Relaxed structures: Fd-3m TiW(110) [bcc (110)] on Pnma Ca3SiO(001)

2 cells of TiW(110) on 1 of Ca3SiO(001), with [001] along [100]; the film is strained by +4.6% and +4.5% in the plane and −5.1% along its normal. The learned potential PET-MAD placed the film on the substrate, for up to three pairs of terminations. DFT then relaxed up to 6 Å on each side of the interface, with the rest of the substrate held and the rest of the film rigid, and the same atoms of each slab alone.

The interface (42 Ca, 14 O, 14 Si, 24 Ti and 24 W atoms), relaxed in r2SCAN+rVV10:
118
Lattice="6.6321 0 0 0 9.3745 0 0 0 50.4" pbc="T T F"
Ca 1.152 0.004 7.393
Ca 1.152 4.689 7.391
Ca 3.467 7.03 8.461
Ca 3.38 2.344 8.642
O 3.128 4.707 8.588
O 3.129 9.352 8.589
Si 0.096 2.345 8.762
Si 0.126 7.03 8.827
Ca 5.114 4.732 10.048
Ca 5.112 9.329 10.049
Ca 1.83 4.803 10.479
Ca 1.83 9.254 10.479
Ca 6.631 2.343 11.779
Si 3.334 2.347 11.932
Si 3.387 7.031 11.935
O 0.003 0.012 11.952
O 0.004 4.675 11.952
Ca 6.562 7.031 12.083
Ca 4.93 0.155 13.537
Ca 4.93 4.532 13.537
Ca 1.614 0.155 13.625
Ca 1.614 4.532 13.625
Ca 3.313 7.031 15.027
O 3.316 0 15.244
Si 6.616 2.344 15.241
O 3.316 4.687 15.244
Si 0.016 7.031 15.247
Ca 3.319 2.344 15.462
Ca 5.019 4.842 16.863
Ca 5.019 9.219 16.863
Ca 1.702 4.842 16.951
Ca 1.702 9.219 16.951
Ca 0.003 2.344 18.353
O 0 0 18.57
Si 3.3 2.344 18.573
O 0 4.687 18.57
Si 3.333 7.031 18.567
Ca 6.629 7.031 18.788
Ca 4.93 0.155 20.189
Ca 4.93 4.532 20.189
Ca 1.614 0.155 20.277
Ca 1.614 4.532 20.277
Ca 3.313 7.031 21.679
O 3.316 0 21.896
Si 6.616 2.344 21.893
O 3.316 4.687 21.896
Si 0.016 7.031 21.899
Ca 3.319 2.344 22.114
Ca 5.019 4.842 23.515
Ca 5.019 9.219 23.515
Ca 1.702 4.842 23.603
Ca 1.702 9.219 23.603
Ca 0.097 2.344 25.016
Si 3.234 2.346 25.1
O 6.626 4.738 25.225
O 6.625 9.326 25.226
Si 3.3 7.032 25.299
Ca 6.59 7.032 25.315
Ca 4.755 0.304 26.709
Ca 4.758 4.387 26.709
Ca 1.654 0.119 27.045
Ca 1.659 4.574 27.037
Si 6.558 2.349 28.135
O 3.445 0.023 28.517
O 3.448 4.674 28.519
Ca 2.817 2.354 29.228
Ca 3.115 7.033 29.197
Ca 5.311 0.268 29.858
Ca 5.324 4.438 29.858
Si 0.228 7.051 30.555
Ti 2.092 7.063 32.384
W 5.141 7.062 32.401
Ti 2.033 2.379 32.53
Ti 0.27 4.785 32.49
Ti 0.274 9.341 32.487
W 3.658 0.032 32.568
W 5.152 2.376 32.58
W 3.66 4.721 32.567
W 1.973 0.024 34.533
W 0.262 2.377 34.537
W 1.974 4.73 34.533
W 0.268 7.064 34.498
Ti 5.242 0.018 34.577
Ti 3.636 2.377 34.613
Ti 5.241 4.736 34.578
Ti 3.605 7.064 34.605
Ti 0.311 0.019 36.671
W 3.566 0.025 36.702
Ti 1.91 2.377 36.669
W 5.317 2.377 36.712
Ti 0.311 4.736 36.672
W 3.566 4.73 36.703
Ti 1.915 7.064 36.663
W 5.309 7.065 36.686
W 1.962 0.034 38.806
Ti 5.26 0.033 38.805
W 0.277 2.377 38.805
Ti 3.615 2.378 38.807
W 1.962 4.721 38.806
Ti 5.26 4.72 38.805
W 0.277 7.064 38.805
Ti 3.615 7.066 38.807
Ti 0.319 0.033 40.941
Ti 1.923 2.377 40.94
Ti 0.319 4.72 40.941
Ti 1.923 7.064 40.94
W 3.586 0.033 40.987
W 5.283 2.376 40.987
W 3.586 4.72 40.987
W 5.283 7.064 40.987
W 1.919 0.028 42.952
W 0.314 2.373 42.952
W 1.919 4.715 42.952
W 0.314 7.06 42.952
Ti 5.305 0.033 43.081
Ti 3.567 2.377 43.075
Ti 5.305 4.72 43.081
Ti 3.567 7.064 43.075

The slab of Pnma Ca3SiO(001) alone (42 Ca, 14 O and 14 Si atoms), relaxed in r2SCAN+rVV10:
70
Lattice="6.6321 0 0 0 9.3745 0 0 0 35.84" pbc="T T F"
Ca 1.152 0.004 6.743
Ca 1.152 4.689 6.741
Ca 3.467 7.03 7.811
O 3.128 4.707 7.938
O 3.129 9.352 7.939
Ca 3.38 2.344 7.992
Si 0.096 2.345 8.112
Si 0.126 7.03 8.177
Ca 5.114 4.732 9.398
Ca 5.112 9.329 9.399
Ca 1.83 4.803 9.829
Ca 1.83 9.254 9.829
Ca 6.631 2.343 11.129
O 0.003 0.012 11.302
Si 3.334 2.347 11.282
O 0.004 4.675 11.302
Si 3.387 7.031 11.286
Ca 6.562 7.031 11.433
Ca 4.93 0.155 12.887
Ca 4.93 4.532 12.887
Ca 1.614 0.155 12.975
Ca 1.614 4.532 12.975
Ca 3.313 7.031 14.377
O 3.316 0 14.594
Si 6.616 2.344 14.591
O 3.316 4.687 14.594
Si 0.016 7.031 14.597
Ca 3.319 2.344 14.812
Ca 5.019 4.842 16.213
Ca 5.019 9.219 16.213
Ca 1.702 4.842 16.301
Ca 1.702 9.219 16.301
Ca 0.003 2.344 17.703
O 0 0 17.92
Si 3.3 2.344 17.923
O 0 4.687 17.92
Si 3.333 7.031 17.917
Ca 6.629 7.031 18.138
Ca 4.93 0.155 19.539
Ca 4.93 4.532 19.539
Ca 1.614 0.155 19.627
Ca 1.614 4.532 19.627
Ca 3.313 7.031 21.029
O 3.316 0 21.246
Si 6.616 2.344 21.243
O 3.316 4.687 21.246
Si 0.016 7.031 21.249
Ca 3.319 2.344 21.464
Ca 5.019 4.842 22.865
Ca 5.019 9.219 22.865
Ca 1.702 4.842 22.953
Ca 1.702 9.219 22.953
Ca 0.058 2.344 24.41
Si 3.24 2.344 24.572
O 6.63 4.7 24.552
Si 3.29 7.031 24.582
O 6.63 9.363 24.552
Ca 0.003 7.031 24.709
Ca 4.802 0.1 26.032
Ca 4.802 4.588 26.032
Ca 1.53 0.042 26.441
Ca 1.53 4.646 26.44
Si 6.51 2.344 27.708
Si 6.533 7.032 27.732
O 3.509 0.014 27.906
O 3.51 4.675 27.906
Ca 3.243 7.032 27.856
Ca 3.176 2.344 27.994
Ca 5.486 4.696 29.113
Ca 5.487 9.368 29.113

The strained slab of Fd-3m TiW(110) [bcc (110)] alone (24 Ti and 24 W atoms), relaxed in r2SCAN+rVV10:
48
Lattice="6.6321 0 0 0 9.3745 0 0 0 24" pbc="T T F"
Ti 0.161 0.045 6.708
Ti 1.99 2.388 6.709
Ti 0.161 4.732 6.708
Ti 1.989 7.075 6.709
W 3.636 0.044 6.842
W 5.148 2.388 6.842
W 3.637 4.731 6.842
W 5.149 7.076 6.841
W 1.921 0.044 8.76
Ti 5.196 0.044 8.842
W 0.23 2.388 8.76
Ti 3.588 2.388 8.841
W 1.921 4.732 8.76
Ti 5.196 4.731 8.842
W 0.23 7.075 8.76
Ti 3.588 7.075 8.841
Ti 0.277 0.044 10.924
Ti 1.876 2.388 10.924
Ti 0.277 4.731 10.924
Ti 1.876 7.075 10.924
W 3.52 0.044 10.958
W 5.264 2.388 10.957
W 3.52 4.731 10.958
W 5.264 7.075 10.957
W 1.918 0.044 13.057
Ti 5.216 0.044 13.056
W 0.233 2.388 13.055
Ti 3.571 2.389 13.057
W 1.918 4.731 13.057
Ti 5.216 4.731 13.056
W 0.233 7.075 13.055
Ti 3.571 7.076 13.057
Ti 0.274 0.044 15.192
W 3.542 0.043 15.238
Ti 1.878 2.388 15.19
W 5.239 2.387 15.238
Ti 0.274 4.731 15.192
W 3.542 4.731 15.238
Ti 1.878 7.075 15.19
W 5.239 7.074 15.238
W 1.875 0.038 17.202
W 0.27 2.384 17.202
W 1.875 4.726 17.202
W 0.27 7.071 17.202
Ti 5.261 0.044 17.331
Ti 3.522 2.387 17.326
Ti 5.261 4.731 17.331
Ti 3.522 7.075 17.326

The interface (42 Ca, 14 O, 14 Si, 24 Ti and 24 W atoms), relaxed in r2SCAN+rVV10:
118
Lattice="6.6321 0 0 0 9.3745 0 0 0 50.4" pbc="T T F"
Ca 5.509 0.002 7.469
Ca 5.507 4.69 7.468
Ca 3.151 7.032 8.516
Ca 3.257 2.344 8.708
O 3.513 4.712 8.659
O 3.512 9.352 8.661
Si 6.549 2.344 8.852
Si 6.537 7.031 8.909
Ca 1.56 4.731 10.182
Ca 1.562 9.33 10.184
Ca 4.836 4.816 10.524
Ca 4.836 9.242 10.524
Ca 0.013 2.344 11.866
O 6.618 0.011 12.046
Si 3.271 2.345 12.019
O 6.618 4.675 12.046
Si 3.259 7.034 12.029
Ca 0.081 7.031 12.177
Ca 4.93 0.155 13.63
Ca 4.93 4.532 13.63
Ca 1.614 0.155 13.718
Ca 1.614 4.532 13.718
Ca 3.313 7.031 15.119
O 3.316 0 15.337
Si 6.616 2.344 15.334
O 3.316 4.687 15.337
Si 0.016 7.031 15.34
Ca 3.319 2.344 15.554
Ca 1.702 4.842 17.044
Ca 5.019 4.842 16.956
Ca 1.702 9.219 17.044
Ca 5.019 9.219 16.956
Ca 0.003 2.344 18.445
O 0 0 18.663
Si 3.3 2.344 18.666
O 0 4.687 18.663
Si 3.333 7.031 18.66
Ca 6.629 7.031 18.88
Ca 4.93 0.155 20.282
Ca 4.93 4.532 20.282
Ca 1.614 0.155 20.37
Ca 1.614 4.532 20.37
Ca 3.313 7.031 21.771
O 3.316 0 21.989
Si 6.616 2.344 21.986
O 3.316 4.687 21.989
Si 0.016 7.031 21.992
Ca 3.319 2.344 22.206
Ca 5.019 4.842 23.608
Ca 5.019 9.219 23.608
Ca 1.702 4.842 23.696
Ca 1.702 9.219 23.696
Si 3.384 2.346 25.208
Ca 6.528 2.345 25.183
O 0.037 4.722 25.321
Si 3.365 7.033 25.333
O 0.037 9.344 25.321
Ca 0.039 7.033 25.554
Ca 1.907 0.214 26.785
Ca 1.907 4.478 26.785
Ca 5.072 0.015 27.191
Ca 5.071 4.681 27.19
Si 0.063 2.349 28.377
O 3.236 0.044 28.561
O 3.236 4.653 28.56
Si 6.551 7.038 28.936
Ca 3.46 7.036 29.025
Ca 3.716 2.35 29.133
Ca 1.298 0.147 29.789
Ca 1.297 4.555 29.788
Ti 6.495 7.044 31.726
Ti 6.353 2.359 32.065
Ti 4.409 0 32.203
Ti 4.408 4.723 32.203
W 2.831 2.361 32.399
W 2.792 7.049 32.363
W 1.389 0.026 32.579
W 1.389 4.697 32.578
W 4.579 2.362 34.312
W 4.562 7.05 34.285
W 6.17 0.023 34.359
Ti 1.228 2.363 34.428
W 6.17 4.702 34.359
Ti 1.21 7.05 34.369
Ti 2.961 0.013 34.49
Ti 2.961 4.712 34.49
W 1.194 0.013 36.531
Ti 4.621 0.009 36.517
W 2.948 2.363 36.528
Ti 6.197 2.363 36.523
W 1.194 4.713 36.531
Ti 4.621 4.718 36.517
W 2.936 7.05 36.513
Ti 6.193 7.05 36.492
Ti 2.907 0.019 38.626
W 6.241 0.019 38.626
Ti 1.262 2.364 38.627
W 4.556 2.363 38.625
Ti 2.907 4.706 38.626
W 6.241 4.707 38.626
W 4.556 7.05 38.625
Ti 1.262 7.052 38.627
W 1.233 0.019 40.807
Ti 4.597 0.019 40.761
W 2.93 2.362 40.807
Ti 6.201 2.363 40.76
W 1.233 4.706 40.807
Ti 4.597 4.706 40.761
W 2.93 7.049 40.807
Ti 6.201 7.05 40.76
W 6.198 0.014 42.772
W 4.593 2.359 42.772
W 6.198 4.701 42.772
W 4.593 7.046 42.772
Ti 2.952 0.019 42.901
Ti 1.213 2.363 42.895
Ti 2.952 4.706 42.901
Ti 1.213 7.05 42.895

The slab of Pnma Ca3SiO(001) alone (42 Ca, 14 O and 14 Si atoms), relaxed in r2SCAN+rVV10:
70
Lattice="6.6321 0 0 0 9.3745 0 0 0 35.84" pbc="T T F"
Ca 5.509 0.002 6.728
Ca 5.507 4.69 6.726
Ca 3.151 7.032 7.774
O 3.513 4.712 7.918
O 3.512 9.352 7.919
Ca 3.257 2.344 7.967
Si 6.549 2.344 8.111
Si 6.537 7.031 8.168
Ca 1.56 4.731 9.44
Ca 1.562 9.33 9.443
Ca 4.836 4.816 9.782
Ca 4.836 9.242 9.782
Ca 0.013 2.344 11.125
O 6.618 0.011 11.305
Si 3.271 2.345 11.278
O 6.618 4.675 11.305
Si 3.259 7.034 11.287
Ca 0.081 7.031 11.436
Ca 4.93 0.155 12.889
Ca 4.93 4.532 12.889
Ca 1.614 0.155 12.976
Ca 1.614 4.532 12.976
Ca 3.313 7.031 14.378
O 3.316 0 14.595
Si 6.616 2.344 14.592
O 3.316 4.687 14.595
Si 0.016 7.031 14.598
Ca 3.319 2.344 14.813
Ca 5.019 4.842 16.215
Ca 5.019 9.219 16.215
Ca 1.702 4.842 16.302
Ca 1.702 9.219 16.302
Ca 0.003 2.344 17.704
O 0 0 17.921
Si 3.3 2.344 17.924
O 0 4.687 17.921
Si 3.333 7.031 17.919
Ca 6.629 7.031 18.139
Ca 4.93 0.155 19.541
Ca 4.93 4.532 19.541
Ca 1.614 0.155 19.628
Ca 1.614 4.532 19.628
Ca 3.313 7.031 21.03
O 3.316 0 21.247
Si 6.616 2.344 21.244
O 3.316 4.687 21.247
Si 0.016 7.031 21.25
Ca 3.319 2.344 21.465
Ca 5.019 4.842 22.866
Ca 5.019 9.219 22.866
Ca 1.702 4.842 22.954
Ca 1.702 9.219 22.954
Ca 6.572 2.344 24.409
Si 3.384 2.343 24.579
O 0.013 4.699 24.552
Si 3.37 7.032 24.593
O 0.013 9.363 24.552
Ca 6.62 7.031 24.712
Ca 1.804 0.105 26.076
Ca 1.804 4.584 26.076
Ca 5.071 0.043 26.404
Ca 5.071 4.646 26.403
Si 0.101 2.345 27.714
Si 0.086 7.032 27.734
O 3.108 0.016 27.93
O 3.108 4.673 27.929
Ca 3.397 7.032 27.886
Ca 3.465 2.345 28.029
Ca 1.119 4.696 29.13
Ca 1.119 9.368 29.13

The interface (42 Ca, 14 O, 14 Si, 24 Ti and 24 W atoms), relaxed in r2SCAN+rVV10:
118
Lattice="6.6321 0 0 0 9.3745 0 0 0 50.4" pbc="T T F"
Ca 5.651 0.018 7.388
Ca 1.009 4.676 7.401
Ca 3.315 7.035 8.466
Ca 3.313 2.338 8.623
O 3.01 4.701 8.566
O 3.633 9.357 8.557
Si 0.01 2.345 8.787
Si 0.014 7.04 8.828
Ca 5.03 4.746 10.085
Ca 1.641 9.314 10.138
Ca 4.912 9.264 10.428
Ca 1.762 4.786 10.469
Ca 0.006 2.345 11.794
Si 3.304 2.343 11.934
Si 3.326 7.037 11.939
O 0.01 0.011 11.973
O 6.614 4.675 11.969
Ca 0.006 7.029 12.107
Ca 1.614 0.155 13.639
Ca 4.93 0.155 13.551
Ca 1.614 4.532 13.639
Ca 4.93 4.532 13.551
Ca 3.313 7.031 15.041
O 3.316 0 15.258
Si 6.616 2.344 15.255
O 3.316 4.687 15.258
Si 0.016 7.031 15.261
Ca 3.319 2.344 15.476
Ca 5.019 4.842 16.877
Ca 5.019 9.219 16.877
Ca 1.702 4.842 16.965
Ca 1.702 9.219 16.965
Ca 0.003 2.344 18.367
O 0 0 18.584
Si 3.3 2.344 18.587
O 0 4.687 18.584
Si 3.333 7.031 18.581
Ca 6.629 7.031 18.802
Ca 4.93 0.155 20.203
Ca 4.93 4.532 20.203
Ca 1.614 0.155 20.291
Ca 1.614 4.532 20.291
Ca 3.313 7.031 21.693
O 3.316 0 21.91
Si 6.616 2.344 21.907
O 3.316 4.687 21.91
Si 0.016 7.031 21.913
Ca 3.319 2.344 22.128
Ca 5.019 4.842 23.529
Ca 5.019 9.219 23.529
Ca 1.702 4.842 23.617
Ca 1.702 9.219 23.617
Ca 0.016 2.349 25.112
Si 3.328 2.342 25.172
O 0.019 4.707 25.185
Si 3.345 7.033 25.183
O 0.007 9.355 25.19
Ca 0.008 7.026 25.378
Ca 1.773 0.067 26.774
Ca 4.889 4.617 26.763
Ca 4.958 0.04 27.075
Ca 1.719 4.654 27.153
Si 0.05 2.352 28.265
Si 0.07 7.02 28.36
O 3.092 0.015 28.551
O 3.595 4.672 28.578
Ca 3.362 7.065 29
Ca 3.364 2.311 29.059
Ca 0.943 0.021 29.755
Ca 5.668 4.67 29.794
Ti 1.012 7.01 32.214
Ti 1.023 2.348 32.257
Ti 2.949 4.679 32.319
W 4.521 2.347 32.436
W 4.517 7.008 32.428
Ti 2.93 9.369 32.424
W 6.01 9.366 32.544
W 5.963 4.68 32.665
W 2.805 2.33 34.408
W 2.803 7.025 34.399
W 1.13 9.364 34.44
Ti 6.11 2.335 34.487
W 1.18 4.679 34.457
Ti 6.109 7.02 34.478
Ti 4.473 9.365 34.535
Ti 4.418 4.679 34.578
Ti 1.164 2.334 36.594
W 4.422 2.335 36.62
Ti 2.754 4.679 36.603
W 6.166 4.679 36.631
Ti 1.165 7.021 36.589
W 4.422 7.02 36.618
Ti 2.757 9.363 36.594
W 6.166 9.363 36.623
W 2.809 2.334 38.722
Ti 6.107 2.333 38.721
W 1.123 4.677 38.72
Ti 4.461 4.679 38.722
W 2.809 7.021 38.722
Ti 6.107 7.021 38.721
W 1.123 9.364 38.72
Ti 4.461 9.366 38.722
Ti 1.165 2.333 40.857
W 4.433 2.333 40.903
Ti 2.769 4.677 40.856
W 6.129 4.676 40.903
Ti 1.165 7.02 40.857
W 4.433 7.02 40.903
Ti 2.769 9.364 40.856
W 6.129 9.364 40.903
W 2.766 2.328 42.867
W 1.161 4.673 42.867
W 2.766 7.015 42.867
W 1.161 9.36 42.867
Ti 6.152 2.333 42.996
Ti 4.413 4.677 42.991
Ti 6.152 7.02 42.996
Ti 4.413 9.364 42.991

The slab of Pnma Ca3SiO(001) alone (42 Ca, 14 O and 14 Si atoms), relaxed in r2SCAN+rVV10:
70
Lattice="6.6321 0 0 0 9.3745 0 0 0 35.84" pbc="T T F"
Ca 5.651 0.018 6.723
Ca 1.009 4.676 6.736
Ca 3.315 7.035 7.801
O 3.01 4.701 7.901
O 3.633 9.357 7.892
Ca 3.313 2.338 7.958
Si 0.01 2.345 8.122
Si 0.014 7.04 8.163
Ca 5.03 4.746 9.42
Ca 1.641 9.314 9.473
Ca 1.762 4.786 9.804
Ca 4.912 9.264 9.763
Ca 0.006 2.345 11.129
O 0.01 0.011 11.308
Si 3.304 2.343 11.269
O 6.614 4.675 11.304
Si 3.326 7.037 11.274
Ca 0.006 7.029 11.442
Ca 4.93 0.155 12.886
Ca 4.93 4.532 12.886
Ca 1.614 0.155 12.974
Ca 1.614 4.532 12.974
Ca 3.313 7.031 14.376
O 3.316 0 14.593
Si 6.616 2.344 14.591
O 3.316 4.687 14.593
Si 0.016 7.031 14.596
Ca 3.319 2.344 14.811
Ca 5.019 4.842 16.212
Ca 5.019 9.219 16.212
Ca 1.702 4.842 16.3
Ca 1.702 9.219 16.3
Ca 0.003 2.344 17.702
O 0 0 17.919
Si 3.3 2.344 17.922
O 0 4.687 17.919
Si 3.333 7.031 17.916
Ca 6.629 7.031 18.137
Ca 4.93 0.155 19.539
Ca 4.93 4.532 19.539
Ca 1.614 0.155 19.626
Ca 1.614 4.532 19.626
Ca 3.313 7.031 21.028
O 3.316 0 21.245
Si 6.616 2.344 21.242
O 3.316 4.687 21.245
Si 0.016 7.031 21.248
Ca 3.319 2.344 21.463
Ca 5.019 4.842 22.864
Ca 5.019 9.219 22.864
Ca 1.702 4.842 22.952
Ca 1.702 9.219 22.952
Ca 6.63 2.347 24.409
O 0.02 4.7 24.545
O 6.62 9.362 24.543
Si 3.311 2.34 24.583
Si 3.327 7.035 24.594
Ca 6.63 7.029 24.707
Ca 1.73 0.088 26.088
Ca 4.866 4.608 26.051
Ca 4.993 0.053 26.367
Ca 1.611 4.633 26.425
Si 6.616 2.341 27.707
Si 6.621 7.035 27.724
O 2.996 0.011 27.95
O 3.612 4.678 27.935
Ca 3.314 7.039 27.893
Ca 3.32 2.337 28.013
Ca 5.611 4.702 29.117
Ca 0.989 9.365 29.131
